Relaxed surfaces of MgCuP (Pnma)

Miller indices refer to the conventional cell with roughly a = 6.5 Å, b = 3.8 Å, c = 7.1 Å. A slab's termination, or an adsorbate's site, needn't be the most stable one. Unless it was free, the lattice is the bulk crystal's, which may come from another functional.

A (210) slab (20 Cu, 20 Mg and 20 P atoms), relaxed in r2SCAN+rVV10:
60
Lattice="7.0668 0 0 0 9.9875 0 0 0 25.4432" pbc="T T F"
P 0.934 0.401 7.114
P 2.599 5.395 7.114
Mg 2.208 2.739 7.329
Mg 1.325 7.733 7.329
Cu 6.674 2.112 8.045
Cu 0.494 4.945 7.999
Cu 3.927 7.106 8.045
Cu 3.04 9.938 7.999
Mg 4.779 4.446 8.172
Mg 5.821 9.439 8.172
P 4.418 1.773 8.273
P 6.182 6.767 8.273
P 0.843 3.273 9.616
P 2.691 8.267 9.616
Mg 1.239 0.603 9.792
Mg 2.295 5.597 9.792
Cu 3.119 2.676 10.17
Cu 0.415 7.67 10.17
Cu 3.974 0.203 10.356
Cu 6.626 5.196 10.356
Mg 5.765 2.287 10.706
Mg 4.835 7.281 10.706
P 4.398 4.619 10.883
P 6.202 9.613 10.883
P 2.661 1.175 12.085
P 0.872 6.169 12.085
Mg 1.273 3.504 12.259
Mg 2.26 8.498 12.259
Cu 0.424 0.601 12.701
Cu 3.958 3.103 12.742
Cu 3.109 5.595 12.701
Cu 6.643 8.097 12.742
Mg 4.806 0.2 13.184
Mg 5.794 5.193 13.184
P 6.195 2.529 13.358
P 4.406 7.523 13.358
P 2.669 4.079 14.561
P 0.865 9.072 14.561
Mg 2.232 1.417 14.737
Mg 1.302 6.41 14.737
Cu 0.441 3.502 15.087
Cu 3.093 8.495 15.087
Cu 6.652 1.028 15.273
Cu 3.948 6.022 15.273
Mg 4.772 3.101 15.651
Mg 5.828 8.095 15.651
P 4.376 0.431 15.827
P 6.224 5.425 15.827
P 0.885 1.931 17.171
P 2.649 6.925 17.171
Mg 2.288 4.252 17.271
Mg 1.245 9.246 17.271
Cu 3.14 1.592 17.398
Cu 6.573 3.753 17.444
Cu 0.393 6.586 17.398
Cu 4.027 8.747 17.444
Mg 5.742 0.965 18.114
Mg 4.859 5.959 18.114
P 4.468 3.303 18.33
P 6.133 8.297 18.33

A (212) slab (24 Cu, 24 Mg and 24 P atoms), relaxed in r2SCAN+rVV10:
72
Lattice="9.58 0 0 4.3671 8.9821 0 0 0 26.4395" pbc="T T F"
P 13.006 8.167 7.189
Mg 10.134 1.295 7.493
Mg 3.594 5.598 7.763
P 2.582 3.088 8.017
P 6.176 5.341 8.055
Cu 7.325 0.826 8.167
Cu 5.42 7.569 8.177
Mg 5.184 2.945 8.491
Cu 3.056 0.918 8.638
Cu 11.136 7.423 8.595
P 5.25 0.193 8.951
Mg 8.002 7.003 8.977
P 8.633 2.448 9.177
Mg 10.238 4.507 9.198
Cu 7.272 4.266 9.872
Mg 13.183 8.691 9.935
Cu 1.209 1.915 10.124
P 6.167 8.577 10.139
P 12.179 6.15 10.223
Cu 3.033 3.765 10.368
Mg 5.198 5.958 10.443
Cu 6.708 1.62 10.496
P 8.711 5.658 11.149
Mg 3.741 1.216 11.177
P 5.272 3.351 11.193
Mg 10.217 7.847 11.226
Mg 8.775 2.965 11.832
Cu 7.229 7.422 11.914
Cu 10.888 5.153 11.955
P 1.744 2.76 12.245
P 7.822 0.459 12.255
Cu 6.76 4.849 12.399
Cu 12.63 7.078 12.444
Mg 0.799 0.281 12.608
Mg 3.714 4.4 13.084
P 5.269 6.603 13.163
P 8.678 8.827 13.277
Mg 5.866 2.048 13.355
Mg 8.781 6.167 13.831
Cu 2.82 1.599 14.04
Cu 10.897 8.351 13.995
P 7.836 3.687 14.194
P 11.338 5.989 14.185
Cu 8.272 1.294 14.484
Cu 6.718 8.008 14.525
Mg 10.385 3.483 14.607
P 4.308 3.097 15.247
Mg 3.73 7.583 15.213
P 0.869 0.79 15.291
Mg 5.839 5.231 15.262
Cu 2.872 4.827 15.944
Mg 4.382 0.49 15.997
Cu 6.547 2.682 16.071
P 6.981 0.297 16.217
Cu 8.371 4.533 16.315
P 7.78 6.853 16.3
Mg 10.344 6.739 16.505
Cu 2.308 2.182 16.568
Mg 8.922 1.941 17.242
P 10.527 4 17.263
P 4.329 6.255 17.488
Mg 5.945 8.426 17.463
Cu 6.524 5.53 17.801
Cu 12.391 8.007 17.845
Mg 4.396 3.503 17.948
Cu 11.835 5.622 18.272
Cu 8.527 7.86 18.263
P 3.404 1.107 18.385
P 6.998 3.359 18.423
Mg 5.986 0.849 18.677
Mg 9.025 5.152 18.947
P 10.522 7.262 19.251

A (011) slab (16 Cu, 16 Mg and 16 P atoms), relaxed in r2SCAN+rVV10:
48
Lattice="6.4681 0 0 0 8.0261 0 0 0 27.2489" pbc="T T F"
Mg 3.535 3.152 7.432
Mg 6.167 7.165 7.432
P 4.806 1.104 8.061
P 4.896 5.117 8.061
Cu 2.497 0.718 8.256
Cu 0.738 4.731 8.256
P 1.593 2.729 8.987
P 1.641 6.742 8.987
Cu 5.674 3.028 9.228
Cu 4.028 7.041 9.228
Mg 0.208 0.63 10.035
Mg 3.026 4.643 10.035
Mg 3.496 1.521 10.528
Mg 6.206 5.534 10.528
Cu 0.834 3.044 11.314
Cu 2.4 7.057 11.314
P 4.893 3.413 11.522
P 4.809 7.426 11.522
P 1.59 1.017 12.366
P 1.644 5.03 12.366
Cu 5.655 1.372 12.595
Cu 4.048 5.385 12.595
Mg 3.046 2.883 13.386
Mg 0.188 6.896 13.386
Mg 6.28 3.744 13.863
Mg 3.422 7.757 13.863
Cu 0.814 1.242 14.654
Cu 2.42 5.255 14.654
P 4.878 1.597 14.883
P 4.824 5.61 14.883
P 1.659 3.214 15.726
P 1.575 7.227 15.726
Cu 4.069 3.583 15.935
Cu 5.634 7.596 15.935
Mg 2.972 1.094 16.72
Mg 0.262 5.107 16.72
Mg 6.26 1.985 17.214
Mg 3.442 5.998 17.214
Cu 2.44 3.599 18.021
Cu 0.794 7.613 18.021
P 4.827 3.899 18.262
P 4.875 7.912 18.262
Cu 3.972 1.897 18.993
Cu 5.731 5.91 18.993
P 1.662 1.51 19.187
P 1.572 5.523 19.187
Mg 0.301 3.475 19.817
Mg 2.933 7.488 19.817

A (013) slab (24 Cu, 24 Mg and 24 P atoms), relaxed in r2SCAN+rVV10:
72
Lattice="6.4681 0 0 0 13.4255 0 0 0 25.1811" pbc="T T F"
P 1.431 1.631 7.212
P 1.803 8.343 7.212
Mg 3.139 6.091 7.324
Mg 0.095 12.804 7.324
Cu 0.878 3.881 7.666
P 5.015 4.389 7.689
Cu 2.356 10.594 7.666
P 4.688 11.102 7.689
Cu 5.704 2.083 7.886
Cu 3.998 8.796 7.886
Mg 0.001 6.557 8
Mg 3.233 13.27 8
Mg 3.108 2.888 8.855
Mg 0.126 9.601 8.855
P 1.767 5.192 9.376
P 1.467 11.905 9.376
Cu 0.871 0.86 9.5
Cu 2.363 7.573 9.5
P 4.817 1.03 9.728
P 4.885 7.743 9.728
Cu 4.188 5.409 9.75
Cu 5.514 12.122 9.75
Mg 6.304 3.397 10.094
Mg 3.398 10.11 10.094
Mg 0.237 6.365 11.168
Mg 2.997 13.078 11.168
P 1.653 1.979 11.41
Cu 2.493 4.233 11.434
P 1.581 8.692 11.41
Cu 0.741 10.946 11.434
Cu 4.054 2.207 11.659
Cu 5.648 8.92 11.659
P 4.869 4.521 11.854
P 4.833 11.234 11.854
Mg 6.264 0.149 11.975
Mg 3.438 6.862 11.975
Mg 0.204 3.086 13.206
Mg 3.03 9.799 13.206
P 1.635 5.427 13.327
P 1.599 12.139 13.327
Cu 2.414 1.028 13.522
Cu 0.82 7.741 13.522
Cu 5.727 5.715 13.747
Cu 3.975 12.428 13.747
P 4.815 1.256 13.771
P 4.887 7.969 13.771
Mg 3.471 3.583 14.013
Mg 6.231 10.295 14.013
Mg 3.07 6.551 15.087
Mg 0.164 13.263 15.087
Cu 0.954 4.539 15.431
Cu 2.28 11.251 15.431
P 1.651 2.205 15.453
P 1.583 8.918 15.453
Cu 5.597 2.375 15.681
Cu 4.105 9.088 15.681
P 5.001 4.756 15.805
P 4.701 11.469 15.805
Mg 3.36 0.347 16.327
Mg 6.343 7.06 16.327
Mg 3.235 3.391 17.181
Mg 6.467 10.104 17.181
Cu 0.764 1.152 17.296
Cu 2.47 7.865 17.296
P 1.781 5.559 17.492
Cu 4.112 6.067 17.515
P 1.453 12.271 17.492
Cu 5.59 12.78 17.515
Mg 6.373 3.857 17.857
Mg 3.329 10.57 17.857
P 5.038 1.605 17.969
P 4.665 8.317 17.969

A (310) slab (24 Cu, 24 Mg and 24 P atoms), relaxed in r2SCAN+rVV10:
72
Lattice="7.0668 0 0 0 13.1203 0 0 0 26.1616" pbc="T T F"
Mg 2.238 11.787 7.318
P 0.951 9.659 7.401
Cu 6.724 11.521 8.03
Mg 1.322 7.198 8.171
P 2.611 4.944 8.339
P 4.451 11.274 8.26
Cu 3.078 9.403 8.416
Mg 5.819 9.023 8.645
P 0.907 0.122 9.021
Mg 2.231 2.47 9.013
Cu 3.928 6.782 8.978
Cu 0.492 4.655 9.3
P 6.174 6.474 9.286
Mg 4.78 4.221 9.612
Cu 6.653 1.93 9.788
Cu 3.132 12.701 9.854
Mg 1.276 10.511 10.01
P 4.386 1.632 10.131
P 2.671 8.177 10.338
Mg 5.762 12.443 10.367
Cu 4.004 10.29 10.573
Mg 2.288 5.629 10.975
Cu 0.403 7.728 10.974
P 0.837 3.303 11.169
P 6.212 9.793 11.23
Cu 6.643 5.339 11.621
Mg 4.826 7.46 11.566
Mg 1.298 0.692 11.737
Cu 3.104 2.86 11.818
P 2.667 11.539 12.073
P 4.4 4.892 12.236
Cu 3.959 0.446 12.303
Mg 5.753 2.57 12.41
Mg 2.256 8.943 12.845
Cu 0.432 11.094 12.797
P 6.202 0.003 12.997
P 0.864 6.618 13.164
Mg 4.811 10.799 13.316
Cu 6.634 8.647 13.365
Mg 1.314 4.051 13.752
P 2.667 1.729 13.926
Cu 3.108 6.175 13.859
P 4.4 8.202 14.088
Cu 3.962 3.761 14.344
Mg 5.769 5.929 14.425
Cu 0.424 1.282 14.541
Mg 2.241 12.282 14.596
P 0.855 9.948 14.932
P 6.229 3.318 14.993
Mg 4.778 0.992 15.187
Cu 6.664 12.013 15.187
Cu 3.063 9.452 15.589
Mg 1.305 7.298 15.794
P 4.396 11.564 15.823
P 2.681 4.989 16.031
Mg 5.791 9.23 16.151
Cu 3.934 7.041 16.307
Cu 0.414 4.691 16.373
Mg 2.287 2.4 16.549
P 0.893 0.147 16.876
Cu 6.575 1.966 16.862
Mg 4.836 4.151 17.149
P 6.159 6.499 17.141
Cu 3.139 12.959 17.183
Mg 1.248 10.718 17.517
Cu 3.989 10.338 17.745
P 4.455 1.677 17.822
P 2.615 8.467 17.902
Mg 5.745 12.543 17.99
Cu 0.343 8.221 18.132
Mg 4.829 7.954 18.844
P 6.116 10.082 18.761

A (112) slab (20 Cu, 20 Mg and 20 P atoms), relaxed in r2SCAN+rVV10:
60
Lattice="7.5043 0 0 -3.6456 9.6418 0 0 0 25.1536" pbc="T T F"
P 4.74 2.568 7.108
P 0.247 0.168 7.164
Mg 2.265 1.795 7.412
Cu -1.257 4.269 7.415
Mg 0.563 6.451 7.734
Mg 5.21 0.127 7.825
Cu 3.674 7.683 7.957
Cu -1.505 8.661 7.995
Mg 3.555 4.585 8.09
P 0.998 4.003 8.182
P -1.943 6.371 8.187
Cu -0.535 2.075 8.323
Cu 4.543 2.288 9.51
P 1.968 7.644 9.516
P 2.947 0.46 9.625
Mg -3.313 9.41 9.863
Mg -1.176 4.337 10.004
Cu 1.645 5.3 10.147
Cu 4.061 6.495 10.199
Mg -0.634 7.477 10.355
Mg 1.631 2.553 10.456
P 6.602 1.786 10.757
P 3.765 4.208 10.778
Cu 1.324 9.587 10.758
Cu 2.588 0.036 11.978
P 0.047 5.447 11.967
P -2.742 7.894 12.013
Mg 2.225 7.067 12.244
Mg 4.433 2.146 12.355
Cu -0.205 3.12 12.602
Cu 2.134 4.291 12.552
Mg 5 5.265 12.798
Mg 7.209 0.344 12.91
P 1.026 9.159 13.14
P 1.883 1.964 13.187
Cu -0.659 7.375 13.175
P 5.668 3.203 14.376
P 2.832 5.625 14.397
Cu 4.464 7.466 14.395
Mg 0.299 4.858 14.698
Mg -1.082 9.575 14.799
Cu 5.373 0.916 14.954
Cu 0.284 2.111 15.006
Mg 3.105 3.074 15.15
Mg 1.597 7.643 15.291
P -1.017 6.951 15.529
Cu 4.891 5.123 15.644
P 3.82 9.408 15.637
Cu 2.464 5.336 16.831
P 3.872 1.04 16.966
P 0.931 3.407 16.972
Mg 5.879 2.826 17.063
Cu -0.211 8.392 17.158
Cu 2.114 9.369 17.197
Mg 4.224 7.284 17.329
Mg 1.366 0.959 17.42
Cu 3.187 3.142 17.738
Mg -0.335 5.615 17.741
P 4.694 4.843 18.046
P 1.683 7.243 17.989

A (102) slab (32 Cu, 32 Mg and 32 P atoms), relaxed in r2SCAN+rVV10:
96
Lattice="7.6101 0 0 0 14.7406 0 0 0 26.7451" pbc="T T F"
Cu 6.529 14.448 7.691
Cu 4.851 1.636 7.803
Mg 2.966 3.864 7.759
Mg 6.632 3.977 7.751
Mg 2.835 7.295 8.276
Mg 6.653 7.275 8.266
Cu 2.829 10.104 8.266
Cu 6.628 10.25 8.259
P 1.014 5.337 8.509
P 2.813 1.508 8.593
P 6.903 1.662 8.569
P 6.619 12.476 8.552
P 4.765 5.352 8.728
P 0.891 8.961 8.673
P 4.765 8.955 8.66
P 2.779 12.328 8.682
Mg 1.146 14.236 9.002
Mg 4.453 14.117 9.122
Cu 0.908 11.286 9.582
Cu 4.72 11.305 9.563
Mg 1.045 3.005 9.906
Mg 4.775 2.956 10.019
Cu 2.848 5.343 10.3
Cu 6.667 5.329 10.293
Cu 0.931 7.217 10.328
Cu 4.75 7.261 10.359
Mg 6.634 9.514 10.71
Mg 2.828 9.553 10.735
Cu 2.896 1.201 11.017
Cu 6.686 1.214 10.969
Mg 6.664 12.812 11.145
Mg 2.812 12.723 11.25
P 0.972 14.648 11.668
P 4.779 14.637 11.714
P 2.865 3.526 11.832
P 6.691 3.512 11.8
P 2.831 7.215 11.803
P 6.659 7.193 11.817
P 0.903 10.901 11.928
P 4.764 10.911 11.924
Mg 0.952 5.331 12.378
Mg 4.76 5.328 12.357
Cu 0.971 2.185 12.556
Cu 4.784 2.174 12.59
Mg 4.752 8.669 13.136
Mg 0.913 8.668 13.153
Cu 4.77 12.849 13.329
Cu 0.956 12.857 13.316
Cu 6.654 10.948 13.429
Cu 2.841 10.956 13.416
Mg 2.858 0.396 13.61
Mg 6.697 0.396 13.592
Cu 2.826 6.89 14.155
Cu 6.639 6.879 14.189
Mg 2.85 3.736 14.388
Mg 6.658 3.733 14.367
P 2.846 12.894 14.822
P 6.707 12.904 14.817
P 4.779 1.849 14.942
P 0.951 1.871 14.928
P 4.745 5.538 14.913
P 0.919 5.552 14.945
P 2.831 9.167 15.031
P 6.638 9.157 15.077
Mg 4.798 11.082 15.495
Mg 0.946 10.993 15.6
Cu 4.714 7.863 15.729
Cu 0.924 7.85 15.776
Mg 0.976 14.291 16.035
Mg 4.782 14.251 16.01
Cu 2.86 1.803 16.386
Cu 6.679 1.847 16.417
Cu 4.762 3.721 16.445
Cu 0.943 3.735 16.452
Mg 2.836 6.108 16.726
Mg 6.566 6.06 16.839
Cu 2.89 12.499 17.182
Cu 6.702 12.519 17.163
Mg 3.157 9.688 17.623
Mg 6.464 9.569 17.743
P 2.845 3.712 18.017
P 2.845 0.109 18.086
P 6.719 0.103 18.072
P 4.831 11.477 18.063
P 6.596 3.727 18.236
P 0.707 7.403 18.176
P 4.797 7.556 18.152
P 0.991 11.329 18.193
Mg 0.957 1.789 18.479
Mg 4.775 1.769 18.469
Cu 0.982 13.555 18.486
Cu 4.781 13.7 18.479
Cu 2.759 7.428 18.942
Mg 0.978 5.087 18.994
Mg 4.644 5.2 18.986
Cu 1.081 9.357 19.054

A (101) slab (12 Cu, 12 Mg and 12 P atoms), relaxed in r2SCAN+rVV10:
36
Lattice="3.805 0 0 0 9.58 0 0 0 27.3841" pbc="T T F"
P 0.951 7.036 7.153
Mg 2.854 8.87 7.242
Mg 0.951 4.59 7.591
P 0.951 0.953 8.218
Cu 2.854 2.305 8.184
Cu 2.854 6.605 8.615
Cu 0.951 8.324 9.251
P 2.854 4.314 9.379
Cu 0.951 2.849 9.872
Mg 2.854 0.774 10.31
Mg 0.951 5.919 10.527
P 2.854 7.845 10.713
P 0.951 1.74 11.946
Mg 2.854 3.699 11.973
Mg 0.951 8.776 12.328
Cu 2.854 6.747 12.812
P 0.951 5.258 13.042
Cu 2.854 1.307 13.4
Cu 0.951 3.06 13.984
P 2.854 8.689 14.342
Cu 0.951 7.2 14.572
Mg 2.854 5.171 15.056
Mg 0.951 0.669 15.411
P 2.854 2.627 15.438
P 0.951 6.102 16.671
Mg 2.854 8.028 16.857
Mg 0.951 3.593 17.074
Cu 2.854 1.518 17.512
P 0.951 0.053 18.005
Cu 2.854 5.623 18.133
Cu 0.951 7.342 18.769
Cu 0.951 2.062 19.2
P 2.854 3.414 19.166
Mg 2.854 9.357 19.793
Mg 0.951 5.077 20.142
P 2.854 6.911 20.232
